Relaxed structures: In0.5625Al0.4375As/In0.9375Al0.0625As on InP(001)

Each layer is strained to the substrate's lattice, and an alloy is one quasirandom cell.

A superlattice of the two layers (Al12As48In36), relaxed in r2SCAN:
96
Lattice="8.3226 0 0 0 8.3226 0 0 0 36.4649" pbc="T T T"
In 8.306 4.17 0.742
Al 4.175 4.171 0.751
In 4.177 8.312 0.797
In 8.304 8.311 0.802
As 6.146 4.155 2.25
As 2.175 4.252 2.179
As 6.239 0.007 2.423
As 2.08 8.235 2.353
In 2.094 2.139 3.736
Al 6.227 2.135 3.697
Al 2.094 6.186 3.687
Al 6.227 6.189 3.676
As 4.166 6.134 5.048
As 8.317 6.123 5.026
As 4.283 2.179 5.182
As 8.201 2.187 5.157
Al 4.196 4.197 6.567
Al 8.287 4.196 6.563
In 4.199 8.279 6.568
In 8.279 8.279 6.567
As 2.082 4.168 7.861
As 6.24 4.28 7.98
As 2.087 0.004 8.075
As 6.228 8.219 8.197
In 6.224 2.148 9.549
In 2.105 2.152 9.549
In 2.103 6.181 9.549
Al 6.226 6.185 9.547
As 4.277 6.113 11.049
As 8.214 6.207 10.961
As 0.002 2.101 11.084
As 4.165 2.202 11.171
In 4.202 8.282 12.549
Al 4.2 4.198 12.599
In 8.282 4.197 12.617
In 8.278 8.275 12.559
As 2.184 4.287 14.01
As 6.135 4.168 14.144
As 2.082 8.204 14.069
As 6.236 8.319 14.203
In 2.101 2.099 15.469
Al 6.221 2.095 15.518
Al 2.101 6.229 15.506
Al 6.222 6.231 15.529
As 0.008 6.22 16.841
As 8.234 2.1 16.913
As 4.154 6.244 16.888
As 4.252 2.08 16.961
In 4.17 4.18 18.507
In 8.313 4.178 18.492
In 4.17 8.305 18.507
In 8.313 8.305 18.451
As 2.065 0.012 20.052
As 2.076 4.149 20.066
As 6.246 4.175 20.079
As 6.257 8.307 20.064
In 6.246 2.075 21.628
In 2.076 6.246 21.622
In 2.076 2.076 21.668
In 6.246 6.246 21.652
As 4.183 2.078 23.231
As 8.301 2.08 23.238
As 0.006 6.243 23.209
As 4.155 6.244 23.202
In 4.186 4.178 24.795
In 8.298 4.178 24.798
In 4.186 8.306 24.798
In 8.298 8.306 24.799
As 2.08 0.001 26.329
As 2.08 4.16 26.33
As 6.244 4.264 26.427
As 6.243 8.221 26.426
In 2.076 2.079 27.893
In 6.247 2.079 27.891
In 2.077 6.243 27.897
Al 6.246 6.244 27.894
As 4.16 2.081 29.447
As 4.264 6.243 29.352
As 8.22 6.252 29.371
As 0.002 2.071 29.467
In 4.178 4.186 30.975
In 8.307 4.186 30.986
In 4.177 8.299 30.976
In 8.306 8.298 31.021
As 2.087 4.183 32.54
As 6.217 0.008 32.594
As 6.237 4.155 32.568
As 2.105 8.302 32.565
In 2.11 2.092 34.119
In 6.214 6.232 34.132
In 6.215 2.093 34.166
In 2.111 6.231 34.157
As 0.013 2.061 35.679
As 8.309 6.26 35.664
As 4.149 2.171 35.783
As 4.179 6.151 35.768
